Relaxed structures: Pm-3m PaIr3(111) on Fm-3m Au(111)

1 cell of PaIr3(111) on 4 of Au(111), with [1-10] along [10-1]; the film is strained by +1.5% and +1.5% in the plane and −1.3% along its normal. The learned potential PET-MAD placed the film on the substrate, for up to three pairs of terminations. DFT then relaxed up to 6 Å on each side of the interface, with the rest of the substrate held and the rest of the film rigid, and the same atoms of each slab alone.

The interface (20 Au, 15 Ir and 5 Pa atoms), relaxed in r2SCAN+rVV10:
40
Lattice="5.8147 0 0 -2.9074 5.0357 0 0 0 34.56" pbc="T T F"
Au 0.001 1.676 6.68
Au 2.909 1.676 6.68
Au -1.452 4.194 6.68
Au 1.455 4.194 6.68
Au 1.454 2.514 9.108
Au 4.361 2.514 9.108
Au 0 5.032 9.108
Au 2.908 5.032 9.108
Au 1.454 0.839 11.479
Au 4.361 0.839 11.479
Au 0 3.357 11.479
Au 2.907 3.357 11.479
Au -1.446 4.192 13.787
Au 0.009 1.673 13.854
Au 2.921 1.672 13.859
Au 1.464 4.193 13.854
Au -1.434 2.534 16.222
Au 1.473 2.508 16.214
Au -2.865 5.012 16.226
Au -0.004 5.012 16.222
Ir 1.463 0.855 18.607
Ir 0.023 3.344 18.601
Ir 2.898 3.342 18.607
Pa 4.373 0.833 18.658
Pa -1.452 4.196 20.845
Ir 0.007 1.683 20.905
Ir 2.906 1.68 20.901
Ir 1.454 4.189 20.906
Ir -0.001 0.002 23.2
Ir 2.908 0.002 23.199
Ir -1.453 2.516 23.196
Pa 1.454 2.519 23.199
Ir 1.454 0.827 25.49
Ir -0.014 3.363 25.489
Ir 2.921 3.365 25.491
Pa 4.36 0.836 25.597
Ir 0.016 1.687 27.797
Ir 2.902 1.684 27.797
Pa -1.458 4.186 27.842
Ir 1.44 4.184 27.792

The strained slab of Pm-3m PaIr3(111) alone (15 Ir and 5 Pa atoms), relaxed in r2SCAN+rVV10:
20
Lattice="5.8147 0 0 -2.9074 5.0357 0 0 0 22.4" pbc="T T F"
Pa 4.371 0.834 6.509
Ir 1.465 0.798 6.679
Ir -0.015 3.37 6.672
Ir 2.952 3.367 6.68
Ir -0.011 1.674 8.903
Ir 2.928 1.669 8.898
Pa -1.45 4.197 8.879
Ir 1.454 4.212 8.903
Ir 0.001 0.002 11.2
Ir 2.91 0.002 11.199
Ir -1.451 2.516 11.196
Pa 1.456 2.519 11.2
Ir 1.456 0.827 13.491
Ir -0.012 3.363 13.489
Ir 2.923 3.365 13.492
Pa 4.362 0.836 13.598
Ir 0.018 1.687 15.797
Ir 2.904 1.684 15.797
Pa -1.456 4.186 15.842
Ir 1.442 4.184 15.792
